Relaxed surfaces of VAlBeO4 (Pnma)

Miller indices refer to the conventional cell with roughly a = 9.5 Å, b = 5.6 Å, c = 4.5 Å. A slab's termination, or an adsorbate's site, needn't be the most stable one. Unless it was free, the lattice is the bulk crystal's, which may come from another functional.

A (110) slab (8 Al, 8 Be, 32 O and 8 V atoms, net moment 0.7 μB), relaxed in RPBE:
56
Lattice="4.6121 0 0 0 11.328 0 0 0 23.6511" pbc="T T F"
O 3.54 3.063 7.335
O 3.8 8.393 7.34
O 3.488 0.254 7.459
O 3.102 6.091 7.649
Be 2.525 7.592 7.676
V 4.446 10.062 7.967
V 2.496 4.278 8.084
Al 4.454 1.762 8.273
Al 4.551 6.972 8.55
O 1.372 8.202 8.61
O 1.024 0.233 8.714
Be 2.588 0.189 8.838
O 1.109 2.937 9.028
O 0.91 5.51 9.069
O 3.247 10.079 9.549
O 3.375 1.386 9.759
Be 0.308 4.172 9.815
O 3.298 4.11 9.877
O 3.552 7.346 10.055
Al 2.21 8.665 10.309
V 0.004 11.244 10.512
V 2.28 5.693 10.67
Al 2.297 2.673 10.751
O 1.258 9.935 11.244
O 1.061 4.139 11.31
O 1.288 7.306 11.356
O 1.313 1.215 11.481
Be 4.309 7.259 11.523
Be 2.003 11.11 12.128
O 3.619 5.825 12.17
O 3.368 2.902 12.341
O 3.594 11.062 12.295
O 3.564 8.433 12.407
Al 4.603 4.367 12.9
V 4.586 1.347 12.981
V 2.31 7.124 13.139
Al 4.516 9.704 13.342
O 1.246 11.022 13.596
O 0.992 2.931 13.774
Be 2.614 2.868 13.836
O 1.069 5.654 13.892
O 0.941 8.289 14.102
O 3.216 1.53 14.582
O 3.415 4.104 14.623
Be 0.282 6.852 14.813
O 3.33 6.807 14.937
O 3.678 10.167 15.041
Al 2.245 0.069 15.101
Al 2.148 5.278 15.378
V 0.19 2.763 15.567
V 2.14 8.307 15.684
O 0.796 0.95 16.002
Be 0.219 10.776 15.975
O 1.182 6.786 16.192
O 1.234 3.977 16.316
O 1.494 9.975 16.311

A (110) slab with N added as an adsorbate (16 Al, 16 Be, 1 N, 64 O and 16 V atoms, net moment 0.9 μB), relaxed in RPBE with the first 68 atoms held:
113
Lattice="9.2242 0 0 0 11.328 0 0 0 23.6511" pbc="T T F"
O 3.54 3.063 6.085
O 8.152 3.063 6.085
O 3.8 8.393 6.09
O 8.412 8.393 6.09
O 3.488 0.254 6.209
O 8.1 0.254 6.209
O 3.102 6.091 6.399
O 7.714 6.091 6.399
Be 2.525 7.592 6.426
Be 7.137 7.592 6.426
V 4.446 10.062 6.717
V 9.058 10.062 6.717
V 2.496 4.278 6.834
V 7.108 4.278 6.834
Al 4.454 1.762 7.023
Al 9.066 1.762 7.023
Al 4.551 6.972 7.3
Al 9.163 6.972 7.3
O 1.372 8.202 7.36
O 5.984 8.202 7.36
O 1.024 0.233 7.464
O 5.637 0.233 7.464
Be 2.588 0.189 7.588
Be 7.2 0.189 7.588
O 1.109 2.937 7.778
O 5.721 2.937 7.778
O 0.91 5.51 7.819
O 5.522 5.51 7.819
O 3.247 10.079 8.299
O 7.859 10.079 8.299
O 3.375 1.386 8.509
O 7.987 1.386 8.509
O 3.298 4.11 8.627
O 7.91 4.11 8.627
Be 0.308 4.172 8.565
Be 4.921 4.172 8.565
O 3.552 7.346 8.805
O 8.164 7.346 8.805
Al 2.21 8.665 9.059
Al 6.822 8.665 9.059
V 0.004 11.244 9.262
V 4.616 11.244 9.262
V 2.28 5.693 9.42
V 6.892 5.693 9.42
Al 2.297 2.673 9.501
Al 6.909 2.673 9.501
O 1.258 9.935 9.994
O 5.871 9.935 9.994
O 1.061 4.139 10.06
O 5.674 4.139 10.06
O 1.288 7.306 10.106
O 5.9 7.306 10.106
O 1.313 1.215 10.231
O 5.925 1.215 10.231
Be 4.309 7.259 10.273
Be 8.921 7.259 10.273
O 3.619 5.825 10.92
O 8.231 5.825 10.92
Be 2.003 11.11 10.878
Be 6.615 11.11 10.878
O 3.594 11.062 11.045
O 8.206 11.062 11.045
O 3.368 2.902 11.091
O 7.98 2.902 11.091
O 3.564 8.433 11.157
O 8.177 8.433 11.157
Al 4.603 4.367 11.65
Al 9.215 4.367 11.65
V 4.581 1.34 11.732
V 9.19 1.344 11.75
V 2.284 7.149 11.887
V 6.937 7.135 11.888
Al 4.508 9.699 12.122
Al 9.173 9.671 12.096
O 1.249 11.038 12.344
O 5.854 11.031 12.342
O 1.012 2.928 12.518
O 5.601 2.927 12.527
Be 2.635 2.865 12.604
Be 7.221 2.867 12.588
O 1.092 5.639 12.635
O 5.692 5.656 12.632
O 0.984 8.263 12.767
O 5.575 8.288 12.858
O 3.217 1.518 13.349
O 7.81 1.532 13.355
O 3.416 4.102 13.398
O 8.04 4.097 13.353
Be 0.355 6.939 13.586
Be 4.879 6.855 13.577
O 7.982 6.841 13.671
O 3.311 6.862 13.679
O 8.299 10.147 13.764
O 3.722 10.171 13.802
Al 2.263 0.007 13.864
Al 6.856 0.043 13.852
Al 2.147 5.315 14.134
Al 6.787 5.284 14.112
V 0.21 2.699 14.251
V 4.823 2.734 14.318
V 6.757 8.291 14.447
O 0.761 0.954 14.732
Be 0.219 10.736 14.712
O 5.41 0.94 14.771
Be 4.839 10.743 14.784
O 5.836 6.755 14.923
O 1.193 3.901 14.995
O 5.864 3.951 15.028
O 1.196 6.727 14.978
V 2.368 8.246 14.97
O 1.509 10.004 15.031
O 6.157 9.976 15.053
N 3.243 8.185 16.265

A (110) slab (16 Al, 16 Be, 64 O and 16 V atoms, net moment 2.6 μB), relaxed in RPBE with the first 68 atoms held:
112
Lattice="9.2242 0 0 0 11.328 0 0 0 23.6511" pbc="T T F"
O 3.54 3.063 6.085
O 8.152 3.063 6.085
O 3.8 8.393 6.09
O 8.412 8.393 6.09
O 3.488 0.254 6.209
O 8.1 0.254 6.209
O 3.102 6.091 6.399
O 7.714 6.091 6.399
Be 2.525 7.592 6.426
Be 7.137 7.592 6.426
V 4.446 10.062 6.717
V 9.058 10.062 6.717
V 2.496 4.278 6.834
V 7.108 4.278 6.834
Al 4.454 1.762 7.023
Al 9.066 1.762 7.023
Al 4.551 6.972 7.3
Al 9.163 6.972 7.3
O 1.372 8.202 7.36
O 5.984 8.202 7.36
O 1.024 0.233 7.464
O 5.637 0.233 7.464
Be 2.588 0.189 7.588
Be 7.2 0.189 7.588
O 1.109 2.937 7.778
O 5.721 2.937 7.778
O 0.91 5.51 7.819
O 5.522 5.51 7.819
O 3.247 10.079 8.299
O 7.859 10.079 8.299
O 3.375 1.386 8.509
O 7.987 1.386 8.509
O 3.298 4.11 8.627
O 7.91 4.11 8.627
Be 0.308 4.172 8.565
Be 4.921 4.172 8.565
O 3.552 7.346 8.805
O 8.164 7.346 8.805
Al 2.21 8.665 9.059
Al 6.822 8.665 9.059
V 0.004 11.244 9.262
V 4.616 11.244 9.262
V 2.28 5.693 9.42
V 6.892 5.693 9.42
Al 2.297 2.673 9.501
Al 6.909 2.673 9.501
O 1.258 9.935 9.994
O 5.871 9.935 9.994
O 1.061 4.139 10.06
O 5.674 4.139 10.06
O 1.288 7.306 10.106
O 5.9 7.306 10.106
O 1.313 1.215 10.231
O 5.925 1.215 10.231
Be 4.309 7.259 10.273
Be 8.921 7.259 10.273
O 3.619 5.825 10.92
O 8.231 5.825 10.92
Be 2.003 11.11 10.878
Be 6.615 11.11 10.878
O 3.594 11.062 11.045
O 8.206 11.062 11.045
O 3.368 2.902 11.091
O 7.98 2.902 11.091
O 3.564 8.433 11.157
O 8.177 8.433 11.157
Al 4.603 4.367 11.65
Al 9.215 4.367 11.65
V 4.586 1.343 11.731
V 9.193 1.354 11.761
V 2.309 7.124 11.886
V 6.924 7.119 11.89
Al 4.521 9.699 12.088
Al 9.128 9.701 12.087
O 5.857 11.022 12.349
O 1.244 11.02 12.351
O 1.014 2.943 12.516
O 5.595 2.931 12.523
Be 2.632 2.862 12.588
Be 7.212 2.868 12.579
O 1.067 5.649 12.637
O 5.682 5.646 12.643
O 5.557 8.285 12.85
O 0.938 8.286 12.859
O 3.211 1.519 13.335
O 7.803 1.536 13.367
O 3.406 4.095 13.396
O 8.034 4.093 13.354
Be 4.895 6.845 13.561
Be 0.286 6.851 13.568
O 3.332 6.8 13.678
O 7.946 6.793 13.693
Al 2.248 0.051 13.85
O 3.679 10.15 13.791
O 8.284 10.165 13.789
Al 6.843 0.057 13.862
Al 2.14 5.281 14.12
Al 6.764 5.272 14.129
V 0.183 2.717 14.241
V 4.806 2.754 14.328
V 2.155 8.306 14.434
V 6.754 8.297 14.433
O 0.773 0.954 14.742
Be 0.213 10.767 14.718
Be 4.825 10.762 14.735
O 5.396 0.935 14.764
O 1.195 6.759 14.944
O 5.793 6.779 14.941
O 1.174 3.928 15.008
O 5.865 3.968 15.068
O 1.496 9.991 15.061
O 6.102 9.965 15.066
